Relaxed crystal structures

Li2BaAg2Bi2 (R-3m), relaxed in r2SCAN+rVV10:
{"group": "R-3m", "cell": {"a": 4.841, "c": 26.214}, "sites": [["Li", "6c", 0, 0, 0.1391], ["Ba", "3a", 0, 0, 0], ["Ag", "6c", 0, 0, 0.4425], ["Bi", "6c", 0, 0, 0.248]]}

Li2AgSi (F-43m), relaxed in r2SCAN+rVV10:
{"group": "F-43m", "cell": {"a": 6.097}, "sites": [["Si", "4a", 0, 0, 0], ["Ag", "4c", 0.25, 0.25, 0.25], ["Li", "4b", 0.5, 0.5, 0.5], ["Li", "4d", 0.75, 0.75, 0.75]]}

Li2AgAl (F-43m), relaxed in r2SCAN+rVV10:
{"group": "F-43m", "cell": {"a": 6.251}, "sites": [["Al", "4a", 0, 0, 0], ["Ag", "4c", 0.25, 0.25, 0.25], ["Li", "4b", 0.5, 0.5, 0.5], ["Li", "4d", 0.75, 0.75, 0.75]]}

LiAgBe4 (F-43m), relaxed in r2SCAN+rVV10:
{"group": "F-43m", "cell": {"a": 6.217}, "sites": [["Li", "4a", 0, 0, 0], ["Ag", "4c", 0.25, 0.25, 0.25], ["Be", "16e", 0.6244, 0.6244, 0.6244]]}

Li2AgB2 (R-3m), relaxed in r2SCAN+rVV10:
{"group": "R-3m", "cell": {"a": 2.969, "c": 22.771}, "sites": [["Ag", "3a", 0, 0, 0], ["Li", "6c", 0, 0, 0.4349], ["B", "6c", 0, 0, 0.1666]]}

Li4AgB2 (P-3m1), relaxed in r2SCAN+rVV10:
{"group": "P-3m1", "cell": {"a": 2.991, "c": 12.857}, "sites": [["Ag", "1a", 0, 0, 0], ["Li", "2d", "1/3", "2/3", 0.1686], ["Li", "2c", 0, 0, 0.3866], ["B", "2d", "1/3", "2/3", 0.5]]}

Li3Ag2B2 (R-3m), relaxed in r2SCAN+rVV10:
{"group": "R-3m", "cell": {"a": 2.957, "c": 35.76}, "sites": [["Li", "3a", 0, 0, 0], ["Ag", "6c", 0, 0, 0.2738], ["Li", "6c", 0, 0, 0.4583], ["B", "6c", 0, 0, 0.1667]]}

Li2AgAlB4 (R-3m), relaxed in r2SCAN+rVV10:
{"group": "R-3m", "cell": {"a": 2.981, "c": 32.56}, "sites": [["Ag", "3a", 0, 0, 0], ["Al", "3b", 0, 0, 0.5], ["Li", "6c", 0, 0, 0.4037], ["B", "6c", 0, 0, 0.1182], ["B", "6c", 0, 0, 0.215]]}

Li2ScAgB4 (P-6m2), relaxed in r2SCAN+rVV10:
{"group": "P-6m2", "cell": {"a": 3.072, "c": 10.908}, "sites": [["Ag", "1c", "1/3", "2/3", 0], ["Sc", "1b", 0, 0, 0.5], ["Li", "2g", 0, 0, 0.2072], ["B", "2h", "1/3", "2/3", 0.34], ["B", "2i", "2/3", "1/3", 0.3405]]}

Li2NbAgB4 (P-6m2), relaxed in r2SCAN+rVV10:
{"group": "P-6m2", "cell": {"a": 3.017, "c": 10.949}, "sites": [["Ag", "1c", "1/3", "2/3", 0], ["Nb", "1b", 0, 0, 0.5], ["Li", "2g", 0, 0, 0.2049], ["B", "2h", "1/3", "2/3", 0.3451], ["B", "2i", "2/3", "1/3", 0.3454]]}

Li2MoAgB4 (P-6m2), relaxed in r2SCAN+rVV10:
{"group": "P-6m2", "cell": {"a": 2.961, "c": 11.137}, "sites": [["Ag", "1c", "1/3", "2/3", 0], ["Mo", "1b", 0, 0, 0.5], ["Li", "2g", 0, 0, 0.2074], ["B", "2h", "1/3", "2/3", 0.3493], ["B", "2i", "2/3", "1/3", 0.3496]]}

Li2MnAgB4 (P-6m2), relaxed in r2SCAN+rVV10:
{"group": "P-6m2", "cell": {"a": 2.967, "c": 10.723}, "sites": [["Ag", "1c", "1/3", "2/3", 0], ["Mn", "1b", 0, 0, 0.5], ["Li", "2g", 0, 0, 0.2159], ["B", "2h", "1/3", "2/3", 0.3594], ["B", "2i", "2/3", "1/3", 0.3598]]}

Li2TiAgB4 (P-6m2), relaxed in r2SCAN+rVV10:
{"group": "P-6m2", "cell": {"a": 3.004, "c": 10.853}, "sites": [["Ag", "1c", "1/3", "2/3", 0], ["Ti", "1b", 0, 0, 0.5], ["Li", "2g", 0, 0, 0.2165], ["B", "2h", "1/3", "2/3", 0.3548], ["B", "2i", "2/3", "1/3", 0.3552]]}

Li3AgB4 (P-6m2), relaxed in r2SCAN+rVV10:
{"group": "P-6m2", "cell": {"a": 2.972, "c": 11.037}, "sites": [["Ag", "1c", "1/3", "2/3", 0], ["Li", "1b", 0, 0, 0.5], ["Li", "2g", 0, 0, 0.2067], ["B", "2h", "1/3", "2/3", 0.342], ["B", "2i", "2/3", "1/3", 0.3421]]}

Li2MoAgB4 (P-6m2), relaxed in r2SCAN:
{"group": "P-6m2", "cell": {"a": 2.965, "c": 11.226}, "sites": [["Ag", "1c", "1/3", "2/3", 0], ["Mo", "1b", 0, 0, 0.5], ["Li", "2g", 0, 0, 0.209], ["B", "2h", "1/3", "2/3", 0.3504], ["B", "2i", "2/3", "1/3", 0.3507]]}
